Relaxed structures: Pm-3m LaCd(100) on P63/mmc C(0001)

5 cells of LaCd(100) on 15 of C(0001), with [02-1] along [7-5-20]; the film is strained by +3.3% and −0.6% in the plane and −2.5% along its normal. The learned potential PET-MAD placed the film on the substrate, for up to three pairs of terminations. DFT then relaxed up to 6 Å on each side of the interface, with the rest of the substrate held and the rest of the film rigid, and the same atoms of each slab alone.

The interface (120 C, 15 Cd and 15 La atoms), relaxed in r2SCAN+rVV10:
150
Lattice="-2.456 8.5078 0 -8.596 -2.1269 0 0 0 35.84" pbc="T T F"
C -8.615 -0.713 6.87
C -6.159 -0.713 6.87
C -3.703 -0.713 6.87
C -7.387 -0.005 6.87
C -4.931 -0.005 6.87
C -2.475 -0.005 6.87
C -0.019 -0.005 6.87
C -7.387 1.413 6.87
C -4.931 1.414 6.87
C -2.475 1.414 6.87
C -8.615 2.122 6.87
C -6.159 2.122 6.87
C -3.703 2.122 6.87
C -1.247 2.122 6.87
C -8.615 3.541 6.87
C -6.159 3.54 6.87
C -3.703 3.541 6.87
C -1.247 3.541 6.87
C -9.843 4.249 6.87
C -7.387 4.249 6.87
C -4.931 4.249 6.87
C -2.475 4.249 6.87
C -9.843 5.668 6.87
C -7.387 5.668 6.87
C -4.931 5.668 6.87
C -2.475 5.668 6.87
C -8.615 6.376 6.87
C -6.159 6.376 6.87
C -3.703 6.376 6.87
C -3.703 7.794 6.87
C -7.374 -1.42 10.373
C -7.374 -0.002 10.373
C -4.918 -0.002 10.373
C -2.462 -0.002 10.373
C -0.006 -0.002 10.373
C -8.602 0.707 10.373
C -6.146 0.707 10.373
C -3.69 0.707 10.373
C -1.234 0.707 10.373
C -8.602 2.125 10.373
C -6.146 2.125 10.373
C -3.69 2.125 10.373
C -1.234 2.125 10.373
C -9.83 2.834 10.373
C -7.374 2.834 10.373
C -4.918 2.834 10.373
C -2.462 2.834 10.373
C -9.83 4.252 10.373
C -7.374 4.252 10.373
C -4.918 4.252 10.373
C -2.462 4.252 10.373
C -8.602 4.961 10.373
C -6.146 4.961 10.373
C -3.69 4.961 10.373
C -8.602 6.379 10.373
C -6.146 6.379 10.373
C -3.69 6.379 10.373
C -7.374 7.088 10.373
C -4.918 7.088 10.373
C -2.462 7.088 10.373
C -8.684 -0.683 13.683
C -6.231 -0.682 13.673
C -3.775 -0.683 13.672
C -7.46 0.031 13.684
C -5.005 0.028 13.677
C -2.55 0.027 13.679
C -0.092 0.028 13.67
C -7.46 1.448 13.695
C -5.001 1.445 13.692
C -2.542 1.444 13.696
C -8.691 2.157 13.7
C -6.232 2.154 13.695
C -3.774 2.152 13.7
C -1.317 2.155 13.697
C -8.688 3.574 13.689
C -6.23 3.571 13.694
C -3.774 3.569 13.705
C -1.32 3.572 13.706
C -9.92 4.282 13.682
C -7.461 4.28 13.681
C -5.003 4.28 13.693
C -2.55 4.283 13.703
C -9.914 5.699 13.67
C -7.459 5.697 13.672
C -5.004 5.696 13.678
C -2.55 5.699 13.691
C -8.688 6.41 13.668
C -6.234 6.408 13.668
C -3.781 6.41 13.678
C -3.774 7.826 13.674
C -7.334 -1.47 16.889
C -4.876 -0.048 16.943
C -8.562 4.914 16.943
C -11.017 6.329 16.876
C -8.564 6.332 16.95
C -6.106 6.339 16.889
C -7.334 7.042 16.949
C -4.877 7.043 16.877
C -7.334 -0.051 16.994
C -2.42 -0.054 16.989
C -6.106 0.661 16.983
C -3.652 0.657 17.021
C -1.195 0.654 16.983
C -9.786 4.208 17.019
C -7.33 4.209 16.986
C -6.102 4.92 16.995
C -3.647 6.338 16.985
C -2.422 7.045 16.986
C -8.559 0.652 17.092
C -8.553 2.081 17.112
C -6.099 2.08 17.057
C -3.647 2.075 17.132
C -1.187 2.071 17.101
C -9.785 2.79 17.127
C -7.334 2.791 17.056
C -4.877 2.787 17.114
C -2.418 2.79 17.134
C -4.879 4.215 17.096
C -2.42 4.206 17.134
C -3.654 4.921 17.103
La -8.318 -1.368 19.407
La -5.137 6.245 19.411
La -5.119 1.065 19.487
La -8.335 3.797 19.487
La -2.438 3.497 19.804
Cd -2.433 0.514 21.393
Cd -2.423 6.484 21.391
Cd -7.959 6.683 21.401
Cd -8.025 1.164 21.49
Cd -5.44 3.703 21.485
La -2.434 3.496 23.122
La -5.277 0.932 23.312
La -8.181 3.932 23.319
La -8.305 -1.567 23.36
La -5.153 6.431 23.356
Cd -2.554 0.732 25.227
Cd -8.203 1.157 25.227
Cd -5.255 3.709 25.227
Cd -2.308 6.261 25.227
Cd -7.957 6.687 25.227
La -8.329 -1.62 27.148
La -5.382 0.933 27.148
La -2.435 3.485 27.148
La -8.084 3.91 27.148
La -5.136 6.463 27.148
Cd -2.556 0.72 28.915
Cd -8.204 1.146 28.915
Cd -5.257 3.698 28.915
Cd -2.31 6.25 28.915
Cd -7.959 6.676 28.915

The strained slab of Pm-3m LaCd(100) alone (15 Cd and 15 La atoms), relaxed in r2SCAN+rVV10:
30
Lattice="-2.456 8.5078 0 -8.596 -2.1269 0 0 0 22.4" pbc="T T F"
La -8.334 -1.637 6.614
La -5.386 0.916 6.614
La -2.439 3.468 6.614
La -8.088 3.893 6.614
La -5.141 6.446 6.614
Cd -2.562 0.703 8.302
Cd -8.211 1.128 8.302
Cd -5.264 3.68 8.302
Cd -2.316 6.233 8.302
Cd -7.965 6.658 8.302
La -8.333 -1.637 10.194
La -5.386 0.915 10.194
La -2.439 3.468 10.194
La -8.087 3.893 10.194
La -5.14 6.445 10.194
Cd -2.562 0.704 12.117
Cd -8.21 1.13 12.117
Cd -5.263 3.682 12.117
Cd -2.316 6.234 12.117
Cd -7.965 6.66 12.117
La -8.337 -1.647 14.039
La -5.39 0.906 14.039
La -2.443 3.458 14.039
La -8.091 3.884 14.039
La -5.144 6.436 14.039
Cd -2.563 0.693 15.806
Cd -8.212 1.119 15.806
Cd -5.265 3.671 15.806
Cd -2.318 6.223 15.806
Cd -7.967 6.649 15.806

The strained slab of Pm-3m LaCd(100) alone (15 Cd and 15 La atoms), relaxed in r2SCAN+rVV10:
30
Lattice="-2.456 8.5078 0 -8.596 -2.1269 0 0 0 22.4" pbc="T T F"
Cd -2.627 0.591 6.459
Cd -8.276 1.016 6.459
Cd -5.329 3.569 6.459
Cd -2.382 6.121 6.459
Cd -8.03 6.546 6.459
La -8.399 -1.749 8.301
La -5.452 0.804 8.301
La -2.505 3.356 8.301
La -8.153 3.781 8.301
La -5.206 6.334 8.301
Cd -2.628 0.592 10.266
Cd -8.276 1.017 10.266
Cd -5.329 3.569 10.266
Cd -2.382 6.122 10.266
Cd -8.031 6.547 10.266
La -8.4 -1.748 12.149
La -5.453 0.804 12.149
La -2.506 3.357 12.149
La -8.154 3.782 12.149
La -5.207 6.335 12.149
Cd -2.627 0.59 14.109
Cd -8.276 1.016 14.109
Cd -5.329 3.568 14.109
Cd -2.382 6.12 14.109
Cd -8.03 6.546 14.109
La -8.399 -1.754 15.806
La -5.452 0.799 15.806
La -2.505 3.351 15.806
La -8.154 3.777 15.806
La -5.207 6.329 15.806
